Relaxed crystal structures

PtBr2 (Pnnm), relaxed in r2SCAN+D4:
{"group": "Pnnm", "cell": {"a": 3.992, "b": 11.356, "c": 3.598}, "sites": [["Pt", "2a", 0, 0, 0], ["Br", "4g", 0.342, 0.3656, 0]]}

PtBr2 (P21/c), relaxed in r2SCAN+D4:
{"group": "P2_1/c", "cell": {"a": 5.844, "b": 4.133, "c": 6.795, "beta": 107.2}, "sites": [["Pt", "2a", 0, 0, 0], ["Br", "4e", 0.2545, 0.2501, 0.3149]]}

PtI2 (P21/c), relaxed in r2SCAN+D4:
{"group": "P2_1/c", "cell": {"a": 6.284, "b": 4.385, "c": 7.253, "beta": 103.63}, "sites": [["Pt", "2a", 0, 0, 0], ["I", "4e", 0.2493, 0.2039, 0.3183]]}

PtI2 (C2/m), relaxed in r2SCAN+D4:
{"group": "C2/m", "cell": {"a": 8.045, "b": 3.849, "c": 7.458, "beta": 115.31}, "sites": [["Pt", "2a", 0, 0, 0], ["I", "4i", 0.5671, 0, 0.2573]]}

PtI2 (Pnnm), relaxed in r2SCAN+D4:
{"group": "Pnnm", "cell": {"a": 6.714, "b": 8.299, "c": 3.853}, "sites": [["Pt", "2a", 0, 0, 0], ["I", "4g", 0.2947, 0.3665, 0]]}

PtI2 (C2/m), relaxed in r2SCAN+D4:
{"group": "C2/m", "cell": {"a": 12.637, "b": 3.851, "c": 4.336, "beta": 98.49}, "sites": [["Pt", "2a", 0, 0, 0], ["I", "4i", 0.6317, 0, 0.197]]}

Pt2TeI2 (I-4m2), relaxed in r2SCAN+D4:
{"group": "I-4m2", "cell": {"a": 3.908, "c": 19.976}, "sites": [["Te", "2a", 0, 0, 0], ["Pt", "4f", 0, 0.5, 0.0824], ["I", "4e", 0, 0, 0.1729]]}

Pt2TeBr2 (I-4m2), relaxed in r2SCAN+D4:
{"group": "I-4m2", "cell": {"a": 3.751, "c": 19.046}, "sites": [["Te", "2a", 0, 0, 0], ["Pt", "4f", 0, 0.5, 0.0878], ["Br", "4e", 0, 0, 0.1775]]}

Pt2TeIBr (Imm2), relaxed in r2SCAN+D4:
{"group": "Imm2", "cell": {"a": 3.808, "b": 3.867, "c": 19.446}, "sites": [["Te", "2a", 0, 0, 0], ["Pt", "2b", 0, 0.5, 0.085], ["Pt", "2b", 0, 0.5, 0.4147], ["I", "2a", 0, 0, 0.1787], ["Br", "2a", 0, 0, 0.8277]]}

PtI2 (C2/m), relaxed in r2SCAN+rVV10:
{"group": "C2/m", "cell": {"a": 7.827, "b": 3.847, "c": 7.394, "beta": 115.12}, "sites": [["Pt", "2a", 0, 0, 0], ["I", "4i", 0.5692, 0, 0.2593]]}
